Relaxed structures: Fm-3m Al(100) on Fd-3m MgAl2O4(100)

4 cells of Al(100) on 1 of MgAl2O4(100), with [01-1] along [011]; the film is strained by +1.3% and +1.3% in the plane and −1.3% along its normal. The learned potential PET-MAD placed the film on the substrate, for up to three pairs of terminations. DFT then relaxed up to 6 Å on each side of the interface, with the rest of the substrate held and the rest of the film rigid, and the same atoms of each slab alone.

The interface (Al42Mg9O36), relaxed in r2SCAN+rVV10:
87
Lattice="5.7005 0 0 0 5.7005 0 0 0 44.8" pbc="T T F"
O 1.285 3.203 7.273
O 4.088 4.568 7.822
Al 5.66 3.941 7.907
Mg 2.751 3.095 8.444
O 5.614 1.124 9.517
O 2.785 1.272 9.623
O 0.094 4.374 9.648
Al 4.183 5.614 9.556
Al 1.347 0.054 9.881
O 2.715 4.439 9.893
Mg 0.008 2.702 10.687
O 4.086 0.012 11.566
O 1.56 0.078 11.685
Al 2.87 1.448 11.71
Al 2.835 4.282 11.73
O 1.573 2.844 11.833
O 4.125 2.849 11.81
Mg 5.639 5.698 12.733
O 2.85 1.578 13.624
O 2.85 4.122 13.624
Al 1.425 2.85 13.732
Al 4.275 2.85 13.732
O 0 1.578 13.84
O 0 4.122 13.84
Mg 2.85 0 14.74
O 1.272 2.85 15.639
O 4.429 2.85 15.639
Al 0 1.425 15.748
Al 0 4.275 15.748
O 1.272 0 15.856
O 4.429 0 15.856
Mg 2.85 2.85 16.755
O 0 1.272 17.655
O 0 4.429 17.655
Al 1.425 0 17.763
Al 4.275 0 17.763
O 2.85 1.272 17.871
O 2.85 4.429 17.871
Mg 0 2.85 18.771
O 1.578 0 19.67
O 4.122 0 19.67
Al 2.85 1.425 19.778
Al 2.85 4.275 19.778
O 1.578 2.85 19.887
O 4.122 2.85 19.887
Mg 5.698 5.653 20.783
O 2.856 1.573 21.686
O 2.853 4.125 21.704
O 0.007 1.575 21.834
Al 1.437 2.85 21.797
Al 4.27 2.855 21.786
O 0.012 4.087 21.929
Mg 2.896 0.009 22.848
Al 5.67 1.347 23.644
O 1.268 2.767 23.707
O 4.419 2.784 23.745
O 4.531 5.676 23.83
Al 5.654 4.23 23.886
O 1.291 0.01 23.997
Mg 2.832 2.756 24.916
O 0.276 4.202 25.722
Al 1.521 5.551 25.809
O 2.704 1.169 25.978
Al 5.637 3.929 27.445
Al 0.039 1.189 27.735
Al 3.012 1.283 27.708
Al 2.932 4.078 27.701
Al 1.472 2.656 29.548
Al 1.479 5.474 29.548
Al 4.374 5.452 29.58
Al 4.364 2.645 29.664
Al 2.924 1.205 31.614
Al 0.09 4.069 31.63
Al 0.088 1.209 31.67
Al 2.923 4.062 31.652
Al 1.506 2.636 33.64
Al 4.356 2.636 33.64
Al 1.506 5.486 33.64
Al 4.356 5.486 33.64
Al 0.079 1.21 35.633
Al 2.93 1.21 35.633
Al 0.079 4.06 35.633
Al 2.93 4.06 35.633
Al 1.504 2.633 37.641
Al 4.354 2.633 37.641
Al 1.504 5.483 37.641
Al 4.354 5.483 37.641

The strained slab of Fm-3m Al(100) alone (Al24), relaxed in r2SCAN+rVV10:
24
Lattice="5.7005 0 0 0 5.7005 0 0 0 23.04" pbc="T T F"
Al 0.079 1.201 6.387
Al 2.929 1.201 6.387
Al 0.079 4.051 6.387
Al 2.929 4.051 6.387
Al 1.505 2.626 8.398
Al 4.355 2.626 8.398
Al 1.505 5.477 8.398
Al 4.355 5.476 8.398
Al 0.08 1.201 10.466
Al 2.93 1.201 10.466
Al 0.08 4.052 10.466
Al 2.93 4.052 10.466
Al 1.506 2.627 12.519
Al 4.356 2.627 12.519
Al 1.506 5.477 12.519
Al 4.356 5.477 12.519
Al 0.079 1.2 14.511
Al 2.929 1.2 14.511
Al 0.079 4.051 14.511
Al 2.929 4.051 14.511
Al 1.504 2.623 16.52
Al 4.354 2.623 16.52
Al 1.504 5.474 16.52
Al 4.354 5.474 16.52
